Relaxed structures from a DFT study of these cases:
- tetrakis(dimethylamido)hafnium adsorbed on a full inhibitor layer of pyrrole (bound by pyrrole → C4H4N* + ½ H2; 4.7 per nm²) on bare W(110)
- the reaction [C4H3N]H* + Hf(NMe2)4 → [C4H3N]Hf(NMe2)3* + HNMe2 (Hf(NMe2)4 = tetrakis(dimethylamido)hafnium) at a full inhibitor layer of pyrrole (bound by pyrrole → C4H4N* + ½ H2; 4.7 per nm²) on bare W(110)
- the reaction Hf(NMe2)4 → C8H23HfN4* + H* (by C-H scission; Hf(NMe2)4 = tetrakis(dimethylamido)hafnium) at a full inhibitor layer of pyrrole (bound by pyrrole → C4H4N* + ½ H2; 4.7 per nm²) on bare W(110)
- the reaction Hf(NMe2)4 → Hf(NMe2)3* + NMe2* (Hf(NMe2)4 = tetrakis(dimethylamido)hafnium) at a full inhibitor layer of pyrrole (bound by pyrrole → C4H4N* + ½ H2; 4.7 per nm²) on bare W(110)
- tetrakis(dimethylamido)hafnium adsorbed on a full inhibitor layer of pyrrole (bound by pyrrole → C4H4N* + ½ H2; 4.7 per nm²), less one molecule per cell, on bare W(110)
- the reaction [C4H3N]H* + Hf(NMe2)4 → [C4H3N]Hf(NMe2)3* + HNMe2 (Hf(NMe2)4 = tetrakis(dimethylamido)hafnium) at a full inhibitor layer of pyrrole (bound by pyrrole → C4H4N* + ½ H2; 4.7 per nm²), less one molecule per cell, on bare W(110)
- the reaction Hf(NMe2)4 → C8H23HfN4* + H* (by C-H scission; Hf(NMe2)4 = tetrakis(dimethylamido)hafnium) at a full inhibitor layer of pyrrole (bound by pyrrole → C4H4N* + ½ H2; 4.7 per nm²), less one molecule per cell, on bare W(110)
- the reaction Hf(NMe2)4 → Hf(NMe2)3* + NMe2* (Hf(NMe2)4 = tetrakis(dimethylamido)hafnium) at a full inhibitor layer of pyrrole (bound by pyrrole → C4H4N* + ½ H2; 4.7 per nm²), less one molecule per cell, on bare W(110)

They can include metastable forms and reference structures, such as a clean host or a free molecule. Learned potentials proposed many of the starting structures, and made any amorphous part.

A slab (C36H52HfN11W84, net moment 0.5 μB), relaxed in r2SCAN+rVV10 with the first 42 atoms held:
184
Lattice="12.9382 0 0 -5.9863 11.47 0 0 0 30" pbc="T T F"
W 3.862 0.273 6
W 11.586 0.819 6
W 6.373 1.365 6
W 1.159 1.912 6
W 8.883 2.458 6
W 3.669 3.004 6
W -1.545 3.55 6
W 6.179 4.096 6
W 0.965 4.643 6
W 8.69 5.189 6
W 3.476 5.735 6
W -1.738 6.281 6
W 5.986 6.827 6
W 0.772 7.374 6
W 8.497 7.92 6
W 3.283 8.466 6
W -1.931 9.012 6
W 5.793 9.558 6
W 0.579 10.104 6
W -4.635 10.651 6
W 3.09 11.197 6
W 0 0 8.235
W 7.724 0.546 8.235
W 2.51 1.092 8.235
W 10.235 1.639 8.235
W 5.021 2.185 8.235
W -0.193 2.731 8.235
W 7.531 3.277 8.235
W 2.317 3.823 8.235
W 10.042 4.37 8.235
W 4.828 4.916 8.235
W -0.386 5.462 8.235
W 7.338 6.008 8.235
W 2.124 6.554 8.235
W -3.09 7.101 8.235
W 4.635 7.647 8.235
W -0.579 8.193 8.235
W 7.145 8.739 8.235
W 1.931 9.285 8.235
W -3.283 9.832 8.235
W 4.441 10.378 8.235
W -0.772 10.924 8.235
W 3.862 0.275 10.442
W 8.871 2.452 10.431
W 3.661 3.008 10.448
W 0.959 4.64 10.431
W -1.731 6.29 10.448
W 0.57 10.096 10.447
W 11.581 0.813 10.466
W 6.381 1.372 10.466
W 1.144 1.91 10.479
W -1.541 3.552 10.486
W 6.169 4.092 10.487
W 8.69 5.167 10.48
W 3.477 5.746 10.493
W 5.999 6.822 10.478
W 0.776 7.359 10.487
W 8.491 7.918 10.47
W 3.296 8.467 10.466
W -1.931 8.994 10.466
W 5.785 9.531 10.491
W -4.633 10.639 10.467
W 3.092 11.178 10.479
W 7.735 0.589 12.613
W 10.205 1.619 12.646
W 2.291 3.804 12.633
W 10.017 4.351 12.556
W 2.126 6.534 12.589
W -0.785 10.898 12.621
W 2.529 1.088 12.68
W 4.989 2.169 12.693
W -0.194 2.791 12.673
W 4.869 4.927 12.674
W 7.343 5.965 12.741
W -3.09 7.087 12.684
W -0.567 8.177 12.727
W 7.122 8.664 12.657
W 1.9 9.279 12.701
W -3.249 9.838 12.654
W 4.436 10.359 12.728
W 6.906 11.457 12.71
W 7.544 3.259 12.843
W -0.391 5.451 12.767
W 4.59 7.619 12.848
H -4.245 11.146 13.631
C -0.797 1.6 14.333
C 4.232 3.696 14.319
C -3.747 8.651 14.334
C 1.166 10.887 14.299
N -0.284 10.788 14.646
C 10.417 0.041 14.735
N 10.701 1.466 14.676
C 2.37 2.317 14.727
N 2.774 3.69 14.655
N 7.747 8.506 14.676
C -0.594 9.371 14.719
C -0.185 0.367 14.824
C 3.578 1.522 14.82
C 4.744 2.404 14.812
C 8.797 6.42 14.849
C 7.49 7.075 14.758
C -3.112 7.432 14.831
C 0.68 8.653 14.798
C 1.755 9.642 14.795
C 5.723 10.837 14.823
C -0.389 5.172 14.936
C 7.649 3.194 15.027
C 4.342 7.386 15.054
H 8.143 1.166 15.236
H 10.675 4.242 15.216
H 4.538 5.274 15.219
H 3.561 0.56 15.314
H 1.464 2.129 15.287
H 8.899 5.46 15.327
H -2.164 7.314 15.339
H 0.75 7.704 15.308
H -1.442 9.129 15.348
H 5.812 9.879 15.302
H 0.711 0.303 15.422
H 10.336 2.036 15.433
H 2.411 4.317 15.371
H 6.663 6.824 15.409
H 2.617 9.527 15.426
H 3.602 11.235 15.379
H -0.592 11.387 15.407
H 5.575 2.305 15.497
H 7.432 9.045 15.48
N 8.066 2.057 15.725
N -1.424 4.592 15.657
N 4.41 6.165 15.721
H 1.535 5.905 15.765
H 6.786 5.02 15.911
C 0.593 5.392 15.927
C 7.222 4.05 16.059
C 4.288 8.299 16.135
H 4.234 9.368 16.065
H -3.631 10.691 16.236
C -1.121 4.39 16.972
C 7.885 2.17 17.074
C 4.414 6.277 17.074
H -3.52 9.156 17.057
H 1.033 10.591 17.141
C 0.146 4.898 17.177
C -3.885 10.19 17.178
C 7.378 3.431 17.317
H -4.982 10.143 17.259
C 4.336 7.622 17.373
H 2.583 1.347 17.646
H -1.819 3.908 17.641
H 1.401 8.324 17.601
H 8.152 1.368 17.745
H 4.477 5.403 17.704
H 5.696 0.002 17.929
H 9.252 6.075 17.879
H 8.235 7.519 18.008
C 0.385 8.283 17.985
C 0.42 10.649 18.046
H 0.682 4.915 18.116
H -0.097 7.32 18.096
H 7.152 3.853 18.286
N -0.288 9.389 18.267
N -3.29 10.826 18.338
H 4.317 8.062 18.36
C 2.275 0.729 18.501
H 1.181 0.806 18.579
C 8.88 6.842 18.571
H 1.074 10.882 18.893
N -2.968 7.56 19.201
Hf -2.197 9.413 19.25
H -1.684 5.88 19.35
H 8.256 6.337 19.321
H 2.709 1.156 19.406
C -2.116 6.67 19.978
H 4.853 0.326 20.277
H -1.273 7.22 20.425
H -2.666 6.197 20.803
N -1.814 9.997 21.144
C -1.251 11.329 21.263
H -0.257 11.312 21.732
H 4.094 0.523 21.859
H -2.421 8.368 22.313
C -1.972 9.355 22.428
H -1.007 9.234 22.942
H -2.621 9.943 23.092

A slab (C36H52HfN11W84), relaxed in r2SCAN+rVV10 with the first 42 atoms held:
184
Lattice="12.9382 0 0 -5.9863 11.47 0 0 0 30" pbc="T T F"
W 3.862 0.273 6
W 11.586 0.819 6
W 6.373 1.365 6
W 1.159 1.912 6
W 8.883 2.458 6
W 3.669 3.004 6
W -1.545 3.55 6
W 6.179 4.096 6
W 0.965 4.643 6
W 8.69 5.189 6
W 3.476 5.735 6
W -1.738 6.281 6
W 5.986 6.827 6
W 0.772 7.374 6
W 8.497 7.92 6
W 3.283 8.466 6
W -1.931 9.012 6
W 5.793 9.558 6
W 0.579 10.104 6
W -4.635 10.651 6
W 3.09 11.197 6
W 0 0 8.235
W 7.724 0.546 8.235
W 2.51 1.092 8.235
W 10.235 1.639 8.235
W 5.021 2.185 8.235
W -0.193 2.731 8.235
W 7.531 3.277 8.235
W 2.317 3.823 8.235
W 10.042 4.37 8.235
W 4.828 4.916 8.235
W -0.386 5.462 8.235
W 7.338 6.008 8.235
W 2.124 6.554 8.235
W -3.09 7.101 8.235
W 4.635 7.647 8.235
W -0.579 8.193 8.235
W 7.145 8.739 8.235
W 1.931 9.285 8.235
W -3.283 9.832 8.235
W 4.441 10.378 8.235
W -0.772 10.924 8.235
W 3.859 0.285 10.446
W 8.88 2.454 10.438
W 0.569 10.105 10.449
W 11.586 0.819 10.472
W 6.379 1.373 10.468
W 1.141 1.901 10.477
W 3.656 3.014 10.459
W -1.546 3.535 10.494
W 6.175 4.089 10.49
W 0.948 4.647 10.473
W 8.693 5.166 10.483
W 3.469 5.726 10.491
W -1.721 6.288 10.456
W 5.995 6.811 10.47
W 0.774 7.382 10.468
W 8.495 7.918 10.456
W 3.287 8.442 10.48
W -1.934 9.007 10.466
W 5.794 9.534 10.462
W -4.632 10.643 10.454
W 3.086 11.178 10.467
W 7.747 0.582 12.619
W 10.04 4.33 12.584
W -0.362 5.526 12.633
W 7.151 8.678 12.64
W -3.259 9.886 12.629
W -0.795 10.911 12.631
W 2.47 1.084 12.677
W 10.205 1.577 12.653
W 4.979 2.172 12.69
W 2.29 3.822 12.653
W 4.878 4.912 12.707
W 7.354 5.976 12.717
W -3.076 7.107 12.663
W 4.627 7.604 12.675
W -0.577 8.192 12.718
W 1.891 9.279 12.694
W 4.43 10.346 12.689
W 6.911 11.427 12.679
W -0.203 2.78 12.821
W 7.555 3.254 12.826
W 2.145 6.535 12.763
C 12.164 1.387 14.325
C 4.233 3.696 14.338
C -3.741 8.692 14.313
C 1.197 10.901 14.319
C -0.964 4.136 14.401
H 4.32 8.588 14.577
N 10.724 1.272 14.698
C 2.325 2.377 14.741
N 2.78 3.729 14.662
C 7.487 7.127 14.7
N 7.757 8.55 14.656
C -0.637 9.474 14.716
N -0.259 10.866 14.653
C 12.8 0.171 14.828
C 3.5 1.528 14.818
C 4.696 2.375 14.811
H 9.96 3.386 14.751
C 8.772 6.452 14.784
C -3.115 7.454 14.793
C 0.598 8.694 14.786
C 1.736 9.621 14.79
C 4.462 11.322 14.758
C 2.98 6.829 14.851
C 5.741 10.658 14.857
C 7.572 3.211 15.006
N 10.725 3.993 15.062
C 4.153 7.62 15.076
H 0.803 5.228 15.166
H 3.446 0.559 15.302
H 8.204 1.236 15.326
H 1.408 2.196 15.289
C -0.226 4.944 15.3
H 8.834 5.491 15.256
H 6.651 6.834 15.312
H 0.644 7.726 15.27
H -1.525 9.261 15.297
H 5.799 9.694 15.335
H 5.426 0.021 15.394
H 0.782 0.096 15.394
H 2.557 4.477 15.362
H -2.203 7.344 15.36
H 3.626 11.038 15.389
H 10.466 1.787 15.537
H 5.526 2.242 15.491
H 7.475 9.095 15.465
H 2.558 9.469 15.475
H 6.529 4.996 15.75
N 8.048 2.139 15.77
C 7.054 4.086 15.977
N 2.83 6.028 15.991
C -2.213 4.586 16.29
C 4.756 7.235 16.288
C -1.001 5.2 16.461
C 3.959 6.237 16.802
H 5.621 7.661 16.775
H 9.865 4.502 16.938
H -0.673 8.129 16.972
C 7.808 2.304 17.107
H 3.401 3.662 17.19
C 7.206 3.536 17.268
H 1.111 4.447 17.339
H -0.684 5.733 17.343
H 2.043 10.839 17.251
H 4.349 9.956 17.492
H 4.184 5.579 17.636
H 0.678 9.802 17.619
H 2.222 2.435 17.687
H 8.087 1.552 17.828
C 2.696 3.381 17.971
H -1.881 7.399 18.029
C -0.944 7.976 18.016
C 1.665 10.098 17.969
N 2.561 8.968 18.076
H 6.911 3.979 18.209
N 1.682 4.434 18.185
Hf 2.078 6.975 18.18
C 3.899 9.45 18.361
H -1.168 8.96 18.457
N 0.115 7.305 18.742
H 4.559 8.634 18.655
H 3.243 3.212 18.898
H 1.549 10.615 18.937
H 0.453 2.993 19.165
H 3.879 10.18 19.186
C 0.794 4.027 19.287
H -0.072 4.682 19.32
H 4.028 4.89 19.651
N 2.998 6.697 19.974
C -0.301 7.142 20.127
H 1.336 4.111 20.23
H -1.23 6.554 20.195
C 3.874 5.641 20.424
H -0.507 8.116 20.598
H 4.864 6.037 20.699
H 0.462 6.634 20.715
H 2.278 8.556 20.656
C 2.916 7.737 20.987
H 3.91 8.149 21.218
H 3.479 5.128 21.315
H 2.502 7.342 21.927

A slab (C34H45HfN10W84), relaxed in r2SCAN+rVV10 with the first 42 atoms held:
174
Lattice="12.9382 0 0 -5.9863 11.47 0 0 0 30" pbc="T T F"
W 3.862 0.273 6
W 11.586 0.819 6
W 6.373 1.365 6
W 1.159 1.912 6
W 8.883 2.458 6
W 3.669 3.004 6
W -1.545 3.55 6
W 6.179 4.096 6
W 0.965 4.643 6
W 8.69 5.189 6
W 3.476 5.735 6
W -1.738 6.281 6
W 5.986 6.827 6
W 0.772 7.374 6
W 8.497 7.92 6
W 3.283 8.466 6
W -1.931 9.012 6
W 5.793 9.558 6
W 0.579 10.104 6
W -4.635 10.651 6
W 3.09 11.197 6
W 0 0 8.235
W 7.724 0.546 8.235
W 2.51 1.092 8.235
W 10.235 1.639 8.235
W 5.021 2.185 8.235
W -0.193 2.731 8.235
W 7.531 3.277 8.235
W 2.317 3.823 8.235
W 10.042 4.37 8.235
W 4.828 4.916 8.235
W -0.386 5.462 8.235
W 7.338 6.008 8.235
W 2.124 6.554 8.235
W -3.09 7.101 8.235
W 4.635 7.647 8.235
W -0.579 8.193 8.235
W 7.145 8.739 8.235
W 1.931 9.285 8.235
W -3.283 9.832 8.235
W 4.441 10.378 8.235
W -0.772 10.924 8.235
W 3.859 0.282 10.439
W 8.883 2.456 10.438
W 0.572 10.102 10.442
W 11.585 0.821 10.476
W 6.384 1.371 10.459
W 1.14 1.9 10.475
W 3.658 3.012 10.454
W -1.546 3.538 10.498
W 6.176 4.09 10.487
W 0.949 4.649 10.474
W 8.691 5.169 10.488
W 3.466 5.723 10.493
W -1.722 6.288 10.456
W 5.988 6.813 10.479
W 0.776 7.38 10.472
W 8.491 7.918 10.458
W 3.292 8.44 10.489
W -1.936 9.006 10.465
W 5.794 9.539 10.463
W -4.634 10.642 10.451
W 3.089 11.178 10.469
W 7.743 0.591 12.611
W 2.297 3.81 12.646
W 10.043 4.334 12.591
W -0.359 5.528 12.637
W 7.142 8.685 12.648
W -3.265 9.885 12.624
W -0.796 10.909 12.619
W 2.47 1.071 12.668
W 10.208 1.587 12.658
W 4.989 2.161 12.664
W 4.881 4.898 12.709
W 7.343 5.985 12.728
W -3.082 7.107 12.666
W 4.616 7.606 12.674
W -0.572 8.187 12.715
W 1.895 9.281 12.696
W 4.428 10.345 12.702
W 6.911 11.432 12.679
W -0.199 2.793 12.832
W 7.558 3.256 12.819
W 2.163 6.541 12.777
C 12.168 1.399 14.323
C 4.231 3.642 14.309
C -3.751 8.704 14.309
C 1.147 10.92 14.292
C -0.924 4.16 14.422
N 2.787 3.673 14.645
N -0.302 10.876 14.64
N 10.732 1.292 14.703
C 7.464 7.159 14.714
N 7.75 8.578 14.659
C -0.667 9.483 14.709
C 12.805 0.184 14.825
C 3.5 1.489 14.842
C 2.339 2.333 14.767
C 4.701 2.326 14.789
H 9.995 3.439 14.826
C 8.745 6.471 14.785
C -3.132 7.465 14.79
C 0.568 8.708 14.775
C 1.7 9.648 14.766
C 4.466 11.342 14.773
C 3.045 6.84 14.864
H 4.22 8.739 14.929
C 5.744 10.676 14.868
C 7.586 3.206 14.992
N 10.763 4.057 15.094
H 0.856 5.253 15.156
H 3.443 0.518 15.32
H 8.239 1.241 15.315
H 1.415 2.161 15.303
H 2.63 4.493 15.345
C -0.188 5.027 15.268
H 8.801 5.51 15.258
H 6.635 6.882 15.344
H 0.602 7.755 15.287
C 4.044 7.757 15.344
H -1.553 9.258 15.286
H 5.374 0.039 15.37
H 0.784 0.112 15.398
H -2.228 7.358 15.371
H 5.81 9.717 15.353
H 3.633 11.064 15.41
H 10.481 1.813 15.541
H 5.545 2.207 15.456
H 7.478 9.134 15.464
H 2.499 9.567 15.486
H 6.55 4.99 15.735
N 8.084 2.143 15.755
N 3.03 5.829 15.838
C 7.079 4.083 15.965
C -2.17 4.741 16.279
C -0.965 5.373 16.404
C 4.755 7.158 16.429
C 4.138 5.933 16.65
H 9.912 4.697 16.936
H 5.579 7.585 16.979
H 1.017 10.91 17.016
C 7.869 2.318 17.094
H -0.625 5.953 17.248
C 7.26 3.546 17.258
H 1.844 4.277 17.285
H 4.355 5.167 17.384
H -0.867 9.327 17.446
Hf 2.548 7.49 17.64
H 2.613 10.507 17.669
H 8.169 1.576 17.817
C 1.535 10.385 17.831
N 1.172 8.987 17.903
H 6.98 3.992 18.202
C -0.235 8.855 18.213
C 1.559 4.511 18.308
H -0.525 7.807 18.284
H 0.549 4.111 18.469
N 1.599 5.939 18.55
H 1.283 10.912 18.765
H 5.288 6.617 18.926
H 2.235 3.974 18.992
N 3.767 8.072 19.19
H -0.478 9.341 19.172
C 4.978 7.395 19.621
H 5.815 8.1 19.738
C 1.154 6.217 19.909
H 2.448 9.506 19.997
H 0.12 5.87 20.058
H 1.178 7.287 20.127
C 3.394 9.023 20.224
H 4.162 9.802 20.345
H 4.831 6.916 20.601
H 1.784 5.707 20.651
H 3.292 8.525 21.201

A slab (C32H48HfN10W84), relaxed in r2SCAN+rVV10 with the first 42 atoms held:
175
Lattice="12.9382 0 0 -5.9863 11.47 0 0 0 30" pbc="T T F"
W 3.862 0.273 6
W 11.586 0.819 6
W 6.373 1.365 6
W 1.159 1.912 6
W 8.883 2.458 6
W 3.669 3.004 6
W -1.545 3.55 6
W 6.179 4.096 6
W 0.965 4.643 6
W 8.69 5.189 6
W 3.476 5.735 6
W -1.738 6.281 6
W 5.986 6.827 6
W 0.772 7.374 6
W 8.497 7.92 6
W 3.283 8.466 6
W -1.931 9.012 6
W 5.793 9.558 6
W 0.579 10.104 6
W -4.635 10.651 6
W 3.09 11.197 6
W 0 0 8.235
W 7.724 0.546 8.235
W 2.51 1.092 8.235
W 10.235 1.639 8.235
W 5.021 2.185 8.235
W -0.193 2.731 8.235
W 7.531 3.277 8.235
W 2.317 3.823 8.235
W 10.042 4.37 8.235
W 4.828 4.916 8.235
W -0.386 5.462 8.235
W 7.338 6.008 8.235
W 2.124 6.554 8.235
W -3.09 7.101 8.235
W 4.635 7.647 8.235
W -0.579 8.193 8.235
W 7.145 8.739 8.235
W 1.931 9.285 8.235
W -3.283 9.832 8.235
W 4.441 10.378 8.235
W -0.772 10.924 8.235
W 8.866 2.45 10.436
W 0.952 4.636 10.433
W -1.73 6.293 10.449
W 3.865 0.276 10.452
W 11.575 0.821 10.464
W 6.381 1.37 10.477
W 1.143 1.908 10.486
W 3.663 3.005 10.467
W -1.546 3.551 10.487
W 6.164 4.089 10.499
W 8.681 5.172 10.479
W 3.463 5.714 10.471
W 5.99 6.822 10.473
W 0.775 7.356 10.48
W 8.491 7.924 10.466
W 3.305 8.465 10.461
W -1.926 8.999 10.476
W 5.804 9.56 10.462
W 0.576 10.096 10.46
W -4.629 10.646 10.467
W 3.091 11.185 10.483
W 10 4.348 12.542
W 7.746 0.58 12.633
W 2.117 6.511 12.573
W 4.624 7.626 12.586
W -3.252 9.874 12.639
W -0.772 10.888 12.648
W 2.502 1.081 12.703
W 10.209 1.618 12.666
W 4.982 2.169 12.711
W -0.194 2.776 12.689
W 2.292 3.814 12.655
W 4.85 4.937 12.725
W 7.336 5.994 12.743
W -3.083 7.091 12.675
W -0.548 8.164 12.738
W 7.143 8.701 12.672
W 1.946 9.254 12.713
W 4.455 10.364 12.727
W 6.927 11.457 12.695
W 7.531 3.261 12.845
W -0.396 5.437 12.759
C -0.748 1.541 14.332
C -3.743 8.698 14.332
C 1.226 10.862 14.321
C 4.222 3.722 14.366
N 10.751 1.445 14.695
N 2.764 3.7 14.688
C 7.451 7.156 14.727
N 7.752 8.577 14.688
C -0.532 9.339 14.74
N -0.225 10.757 14.672
C 10.442 0.031 14.766
C -0.135 0.292 14.817
C 3.564 1.525 14.841
C 2.361 2.323 14.756
C 4.728 2.413 14.829
C 8.748 6.45 14.77
C -3.127 7.447 14.79
C 0.747 8.625 14.818
C 1.829 9.613 14.812
C 5.721 10.794 14.843
C -0.55 4.996 14.877
C 7.618 3.248 15.017
H 10.45 4.159 15.126
H 3.545 0.554 15.321
H 8.217 1.257 15.304
H 1.453 2.129 15.309
H 8.823 5.507 15.287
H 0.812 7.678 15.336
H 5.769 9.842 15.348
H 0.748 0.207 15.438
H 2.404 4.316 15.411
H 4.486 6.389 15.43
H 6.654 6.908 15.418
H -2.231 7.32 15.384
H -1.377 9.09 15.371
H 3.623 11.226 15.401
H -0.518 11.343 15.449
H 10.433 2.021 15.469
H 5.568 2.297 15.499
H 7.478 9.085 15.529
H 2.695 9.522 15.451
N -1.655 4.519 15.573
H 4.475 8.137 15.731
N 8.076 2.154 15.761
H 6.622 5.045 15.806
H 1.32 5.775 15.757
C 0.353 5.317 15.914
C 7.119 4.114 16.009
H 3.025 7.183 16.033
C 4.125 7.169 16.123
C -1.486 4.536 16.926
H -4.031 9.951 16.953
C 7.843 2.3 17.099
H 8.83 7.493 17.109
C -0.227 5.048 17.173
C 7.269 3.542 17.287
H 4.589 4.836 17.328
H 2.289 10.731 17.342
N 4.563 6.947 17.485
H 10.507 0.63 17.581
H 10.674 4.19 17.591
H -5.302 10.912 17.725
H 8.1 1.526 17.805
C -4.708 10.002 17.823
H 3.07 5.518 17.935
N 7.381 8.83 17.91
C 4.167 5.636 17.954
H 7.549 6.725 18.048
C 8.186 7.615 17.988
H 2.305 9.088 17.978
H 0.213 5.204 18.147
H 6.979 3.97 18.236
C 2.678 10.1 18.155
N 4.121 10.107 18.213
Hf 5.41 8.543 18.429
C 4.66 11.431 18.445
H 5.739 11.388 18.638
H -4.069 10.106 18.712
H 8.841 7.622 18.872
H 4.503 5.481 18.981
H 2.233 10.471 19.093
H 10.183 0.446 19.318
N 5.393 7.962 20.367
H 3.305 8.234 20.405
H 7.431 7.579 20.677
C 4.124 7.938 21.068
C 6.484 7.549 21.219
H 3.894 6.931 21.446
H 6.341 6.524 21.591
H 4.117 8.622 21.929
H 6.581 8.202 22.099

A slab (C32H48HfN10W84), relaxed in r2SCAN+rVV10 with the first 42 atoms held:
175
Lattice="12.9382 0 0 -5.9863 11.47 0 0 0 30" pbc="T T F"
W 3.862 0.273 6
W 11.586 0.819 6
W 6.373 1.365 6
W 1.159 1.912 6
W 8.883 2.458 6
W 3.669 3.004 6
W -1.545 3.55 6
W 6.179 4.096 6
W 0.965 4.643 6
W 8.69 5.189 6
W 3.476 5.735 6
W -1.738 6.281 6
W 5.986 6.827 6
W 0.772 7.374 6
W 8.497 7.92 6
W 3.283 8.466 6
W -1.931 9.012 6
W 5.793 9.558 6
W 0.579 10.104 6
W -4.635 10.651 6
W 3.09 11.197 6
W 0 0 8.235
W 7.724 0.546 8.235
W 2.51 1.092 8.235
W 10.235 1.639 8.235
W 5.021 2.185 8.235
W -0.193 2.731 8.235
W 7.531 3.277 8.235
W 2.317 3.823 8.235
W 10.042 4.37 8.235
W 4.828 4.916 8.235
W -0.386 5.462 8.235
W 7.338 6.008 8.235
W 2.124 6.554 8.235
W -3.09 7.101 8.235
W 4.635 7.647 8.235
W -0.579 8.193 8.235
W 7.145 8.739 8.235
W 1.931 9.285 8.235
W -3.283 9.832 8.235
W 4.441 10.378 8.235
W -0.772 10.924 8.235
W 8.869 2.452 10.443
W -1.724 6.29 10.45
W 3.865 0.281 10.454
W 11.583 0.824 10.479
W 6.379 1.372 10.479
W 1.14 1.901 10.488
W 3.654 3.007 10.471
W -1.549 3.537 10.497
W 6.167 4.087 10.499
W 0.936 4.621 10.46
W 8.687 5.17 10.49
W 3.462 5.714 10.467
W 5.993 6.82 10.469
W 0.784 7.371 10.461
W 8.493 7.923 10.461
W 3.307 8.465 10.457
W -1.925 9.003 10.471
W 5.805 9.555 10.455
W 0.576 10.102 10.459
W -4.629 10.644 10.461
W 3.09 11.184 10.479
W 7.749 0.569 12.639
W 10.023 4.336 12.568
W -0.385 5.505 12.631
W 2.129 6.524 12.564
W 4.624 7.622 12.581
W -3.253 9.885 12.63
W -0.775 10.893 12.65
W 2.476 1.087 12.689
W 10.207 1.6 12.664
W 4.978 2.166 12.713
W 2.286 3.825 12.67
W 4.861 4.936 12.722
W 7.336 5.994 12.735
W -3.085 7.101 12.672
W -0.556 8.175 12.728
W 7.139 8.697 12.669
W 1.935 9.258 12.71
W 4.438 10.334 12.724
W 6.906 11.445 12.679
W 7.546 3.256 12.844
W -0.211 2.813 12.86
C 12.151 1.4 14.339
C -3.761 8.711 14.32
C 1.229 10.843 14.333
C 4.25 3.718 14.359
C -0.798 4.213 14.514
N 10.716 1.298 14.71
C 2.365 2.329 14.731
N 2.786 3.712 14.697
C 8.701 6.466 14.745
C 7.418 7.19 14.71
N 7.739 8.603 14.679
C -0.544 9.325 14.737
N -0.227 10.743 14.676
C 12.777 0.178 14.838
C 3.579 1.52 14.797
C 4.743 2.407 14.827
C -3.158 7.452 14.776
C 0.734 8.604 14.81
C 1.818 9.585 14.815
C 4.448 11.352 14.808
H 10.11 3.562 14.919
C 5.709 10.681 14.924
C 7.616 3.226 15.026
H 0.973 5.372 15.135
N -2.025 4.117 15.218
H 8.763 5.517 15.247
H 3.556 0.548 15.275
H 8.191 1.226 15.303
H 1.485 2.125 15.328
C -0.048 5.094 15.332
H 0.807 7.651 15.316
H 0.774 0.097 15.377
H 6.609 6.946 15.388
H -2.281 7.327 15.393
H -1.391 9.079 15.367
H 2.689 9.468 15.44
H 5.766 9.712 15.394
H 3.598 11.084 15.422
H 10.445 1.839 15.529
H 5.571 2.278 15.509
H 2.516 4.284 15.49
H 4.467 6.251 15.474
H 7.462 9.107 15.519
H -0.518 11.324 15.459
N 8.06 2.123 15.765
H 6.646 5.034 15.824
H 4.342 7.975 15.866
C 7.132 4.095 16.023
H 2.931 6.93 16.032
C 4.025 6.969 16.184
C -2.012 4.834 16.376
C -0.8 5.471 16.473
H 10.068 4.828 17.033
C 7.832 2.265 17.106
H 8.838 7.722 17.116
H -4.395 10.086 17.119
C 7.272 3.511 17.3
H 4.493 4.599 17.318
H -0.479 6.105 17.286
H 2.311 10.681 17.403
N 4.397 6.698 17.558
H 8.084 1.485 17.807
H 7.606 6.654 17.782
N 7.107 8.707 17.846
H 2.155 8.97 17.81
H 7.066 10.814 17.758
H 2.923 5.218 17.877
C 8.086 7.631 17.912
C -5.164 9.995 17.906
C 4.016 5.36 17.953
H 10.452 0.426 18.24
C 2.516 9.932 18.182
H 6.985 3.936 18.251
Hf 5.195 8.284 18.545
N 3.92 9.856 18.512
H 8.629 7.622 18.871
H -4.643 10.156 18.864
H 4.299 5.17 18.99
C 4.436 11.114 19.016
H 1.914 10.205 19.062
H 5.459 10.996 19.394
H 9.814 0.025 19.85
H 6.74 6.229 19.957
N 5.334 7.709 20.482
C 6.244 6.64 20.843
H 5.712 5.81 21.333
H 3.973 9.047 21.347
H 7.03 6.979 21.533
C 4.648 8.241 21.64
H 4.052 7.467 22.144
H 5.355 8.639 22.383
